Relaxed structures: P63/mmc Pt2B(0001) on Fm-3m Al(111)

12 cells of Pt2B(0001) on 13 of Al(111), with [01-10] along [3-41]; the film is strained by +0.1% and +0.1% in the plane and +0.1% along its normal. The learned potential PET-MAD placed the film on the substrate, for up to three pairs of terminations. DFT then relaxed up to 6 Å on each side of the interface, with the rest of the substrate held and the rest of the film rigid, and the same atoms of each slab alone.

The interface (78 Al, 36 B and 72 Pt atoms), relaxed in r2SCAN+rVV10:
186
Lattice="-2.8127 9.7434 0 -7.0317 -7.3076 0 0 0 40.32" pbc="T T F"
Al -7.033 -4.069 6.793
Al -4.221 -4.069 6.793
Al -8.44 -1.633 6.793
Al -5.627 -1.633 6.793
Al -2.814 -1.633 6.793
Al -7.033 0.803 6.793
Al -4.221 0.803 6.793
Al -1.408 0.803 6.793
Al -8.44 3.239 6.793
Al -5.627 3.239 6.793
Al -2.814 3.239 6.793
Al -4.221 5.675 6.793
Al -2.814 8.111 6.793
Al -7.03 -5.688 9.112
Al -5.624 -3.252 9.112
Al -7.03 -0.816 9.112
Al -4.217 -0.816 9.112
Al -1.405 -0.816 9.112
Al -8.436 1.62 9.112
Al -5.624 1.62 9.112
Al -2.811 1.62 9.112
Al -7.03 4.056 9.112
Al -4.217 4.056 9.112
Al -1.405 4.056 9.112
Al -5.624 6.492 9.112
Al -2.811 6.492 9.112
Al -5.625 -4.872 11.408
Al -7.032 -2.436 11.408
Al -4.219 -2.436 11.408
Al -8.438 0 11.408
Al -5.625 0 11.408
Al -2.813 0 11.408
Al 0 0 11.408
Al -7.032 2.436 11.408
Al -4.219 2.436 11.408
Al -1.406 2.436 11.408
Al -5.625 4.872 11.408
Al -2.813 4.872 11.408
Al -4.219 7.308 11.408
Al -7.032 -4.06 13.704
Al -4.219 -4.06 13.704
Al -8.438 -1.624 13.704
Al -5.625 -1.624 13.704
Al -2.813 -1.624 13.704
Al -7.032 0.812 13.704
Al -4.219 0.812 13.704
Al -1.406 0.812 13.704
Al -8.438 3.248 13.704
Al -5.625 3.248 13.704
Al -2.813 3.248 13.704
Al -4.219 5.684 13.704
Al -2.813 8.12 13.704
Al -1.431 -0.787 15.941
Al -8.435 1.617 15.939
Al -7.024 -5.669 15.974
Al -7.063 -0.831 15.999
Al -4.248 -0.785 16.028
Al -5.637 1.641 16
Al -2.838 1.647 15.992
Al -1.433 4.047 16.023
Al -7.029 4.069 16.011
Al -4.24 4.061 15.995
Al -5.659 6.516 15.993
Al -2.854 6.476 15.952
Al -5.642 -3.243 16.057
Al -8.556 -0.067 18.14
Al -9.794 2.422 18.082
Al -4.298 7.428 18.141
Al -2.744 0.131 18.239
Al -7.04 2.288 18.241
Al -5.52 -4.936 18.324
Al -7.106 -2.485 18.342
Al -4.246 -2.324 18.342
Al -5.698 -0.049 18.281
Al -4.221 2.442 18.319
Al -1.3 2.444 18.26
Al -5.671 4.926 18.274
Al -2.95 4.915 18.276
Pt -6.804 -4.405 20.388
Pt -3.908 -3.742 20.401
Pt -5.917 -1.577 20.379
Pt -3.146 -0.937 20.427
Pt -5.268 1.258 20.413
Pt -2.521 1.992 20.403
Pt -4.547 4.043 20.379
Pt -1.712 4.952 20.441
Pt -0.411 -0.004 20.493
Pt -8.048 0.484 20.472
Pt -7.47 3.293 20.451
Pt -3.838 6.839 20.476
B -5.113 -4.85 21.924
B -7.143 -2.805 21.93
B -4.348 -2.072 21.926
B -1.52 -1.267 21.905
B -6.451 0.036 21.913
B -3.661 0.751 21.887
B -0.865 1.605 21.897
B -8.61 2.068 21.909
B -5.79 2.88 21.886
B -2.895 3.661 21.882
B -5.04 5.684 21.897
B -2.186 6.547 21.916
Pt -6.743 -4.466 23.17
Pt -3.869 -3.688 23.178
Pt -5.976 -1.589 23.167
Pt -3.17 -0.846 23.189
Pt -0.396 -0.011 23.231
Pt -8.078 0.462 23.22
Pt -5.271 1.257 23.183
Pt -2.502 2.01 23.176
Pt -7.407 3.269 23.203
Pt -4.554 4.05 23.157
Pt -1.763 4.893 23.198
Pt -3.852 6.875 23.22
Pt -5.069 -4.86 25.577
Pt -7.179 -2.83 25.577
Pt -4.366 -2.018 25.577
Pt -1.553 -1.206 25.577
Pt -6.476 0.012 25.577
Pt -3.663 0.824 25.577
Pt -0.85 1.636 25.577
Pt -8.585 2.042 25.577
Pt -5.772 2.853 25.577
Pt -2.96 3.665 25.577
Pt -5.069 5.695 25.577
Pt -2.257 6.507 25.577
B -6.71 -4.455 26.962
B -3.897 -3.643 26.962
B -6.007 -1.613 26.962
B -3.194 -0.801 26.962
B -0.382 0.011 26.962
B -8.116 0.417 26.962
B -5.304 1.229 26.962
B -2.491 2.041 26.962
B -7.413 3.259 26.962
B -4.601 4.071 26.962
B -1.788 4.882 26.962
B -3.897 6.912 26.962
Pt -5.069 -4.861 28.347
Pt -7.179 -2.831 28.347
Pt -4.366 -2.019 28.347
Pt -1.554 -1.207 28.347
Pt -6.476 0.011 28.347
Pt -3.663 0.823 28.347
Pt -0.85 1.635 28.347
Pt -8.585 2.041 28.347
Pt -5.773 2.853 28.347
Pt -2.96 3.665 28.347
Pt -5.069 5.694 28.347
Pt -2.257 6.506 28.347
Pt -6.708 -4.452 30.718
Pt -3.895 -3.641 30.718
Pt -6.005 -1.611 30.718
Pt -3.192 -0.799 30.718
Pt -0.38 0.013 30.718
Pt -8.114 0.419 30.718
Pt -5.302 1.231 30.718
Pt -2.489 2.043 30.718
Pt -7.411 3.261 30.718
Pt -4.599 4.073 30.718
Pt -1.786 4.885 30.718
Pt -3.895 6.915 30.718
B -5.066 -4.864 32.169
B -7.176 -2.834 32.169
B -4.363 -2.022 32.169
B -1.55 -1.21 32.169
B -6.473 0.008 32.169
B -3.66 0.82 32.169
B -0.847 1.632 32.169
B -8.582 2.038 32.169
B -5.77 2.85 32.169
B -2.957 3.662 32.169
B -5.066 5.692 32.169
B -2.254 6.504 32.169
Pt -6.711 -4.463 33.508
Pt -3.899 -3.651 33.508
Pt -6.008 -1.621 33.508
Pt -3.196 -0.809 33.508
Pt -0.383 0.003 33.508
Pt -8.118 0.409 33.508
Pt -5.305 1.221 33.508
Pt -2.492 2.033 33.508
Pt -7.415 3.251 33.508
Pt -4.602 4.063 33.508
Pt -1.789 4.875 33.508
Pt -3.899 6.905 33.508

The strained slab of P63/mmc Pt2B(0001) alone (36 B and 72 Pt atoms), relaxed in r2SCAN+rVV10:
108
Lattice="-2.8127 9.7434 0 -7.0317 -7.3076 0 0 0 26.88" pbc="T T F"
Pt -6.696 -4.465 6.879
Pt -3.882 -3.655 6.878
Pt -5.99 -1.624 6.879
Pt -3.177 -0.813 6.879
Pt -0.365 0 6.879
Pt -8.1 0.406 6.879
Pt -5.287 1.218 6.878
Pt -2.476 2.03 6.878
Pt -7.399 3.249 6.878
Pt -4.586 4.059 6.878
Pt -1.772 4.871 6.878
Pt -3.881 6.9 6.879
B -5.056 -4.869 8.236
B -7.165 -2.839 8.236
B -4.351 -2.028 8.236
B -1.539 -1.216 8.236
B -6.461 0.002 8.236
B -3.649 0.814 8.235
B -0.837 1.626 8.236
B -8.571 2.032 8.236
B -5.759 2.844 8.235
B -2.946 3.656 8.235
B -5.055 5.686 8.235
B -2.242 6.497 8.236
Pt -6.711 -4.458 9.688
Pt -3.899 -3.645 9.688
Pt -6.01 -1.616 9.688
Pt -3.197 -0.803 9.688
Pt -0.383 0.008 9.688
Pt -8.119 0.414 9.688
Pt -5.306 1.226 9.688
Pt -2.493 2.038 9.688
Pt -7.414 3.256 9.688
Pt -4.603 4.068 9.688
Pt -1.791 4.879 9.688
Pt -3.9 6.91 9.688
Pt -5.052 -4.867 12.056
Pt -7.162 -2.838 12.056
Pt -4.349 -2.026 12.056
Pt -1.536 -1.214 12.056
Pt -6.459 0.004 12.056
Pt -3.646 0.816 12.056
Pt -0.833 1.628 12.056
Pt -8.568 2.034 12.056
Pt -5.755 2.846 12.056
Pt -2.943 3.658 12.056
Pt -5.052 5.688 12.056
Pt -2.24 6.5 12.056
B -6.693 -4.462 13.441
B -3.88 -3.65 13.441
B -5.99 -1.621 13.441
B -3.177 -0.809 13.441
B -0.364 0.003 13.441
B -8.099 0.409 13.441
B -5.287 1.221 13.441
B -2.474 2.033 13.441
B -7.396 3.251 13.441
B -4.584 4.063 13.441
B -1.771 4.875 13.441
B -3.88 6.905 13.441
Pt -5.052 -4.868 14.826
Pt -7.162 -2.838 14.826
Pt -4.349 -2.026 14.826
Pt -1.537 -1.215 14.826
Pt -6.459 0.003 14.826
Pt -3.646 0.815 14.826
Pt -0.833 1.627 14.826
Pt -8.568 2.033 14.826
Pt -5.756 2.845 14.826
Pt -2.943 3.657 14.826
Pt -5.052 5.687 14.826
Pt -2.24 6.499 14.826
Pt -6.691 -4.46 17.196
Pt -3.878 -3.648 17.196
Pt -5.988 -1.618 17.196
Pt -3.175 -0.806 17.196
Pt -0.362 0.006 17.196
Pt -8.097 0.412 17.196
Pt -5.285 1.224 17.196
Pt -2.472 2.036 17.196
Pt -7.394 3.254 17.196
Pt -4.582 4.066 17.196
Pt -1.769 4.878 17.196
Pt -3.878 6.907 17.196
B -5.049 -4.871 18.647
B -7.159 -2.841 18.647
B -4.346 -2.029 18.647
B -1.533 -1.217 18.647
B -6.456 0.001 18.647
B -3.643 0.813 18.647
B -0.83 1.625 18.647
B -8.565 2.031 18.647
B -5.752 2.843 18.647
B -2.94 3.654 18.647
B -5.049 5.684 18.647
B -2.237 6.496 18.647
Pt -6.694 -4.47 19.986
Pt -3.882 -3.658 19.986
Pt -5.991 -1.628 19.986
Pt -3.178 -0.816 19.986
Pt -0.366 -0.004 19.986
Pt -8.101 0.402 19.986
Pt -5.288 1.214 19.986
Pt -2.475 2.025 19.986
Pt -7.398 3.243 19.986
Pt -4.585 4.055 19.986
Pt -1.772 4.867 19.986
Pt -3.882 6.897 19.986
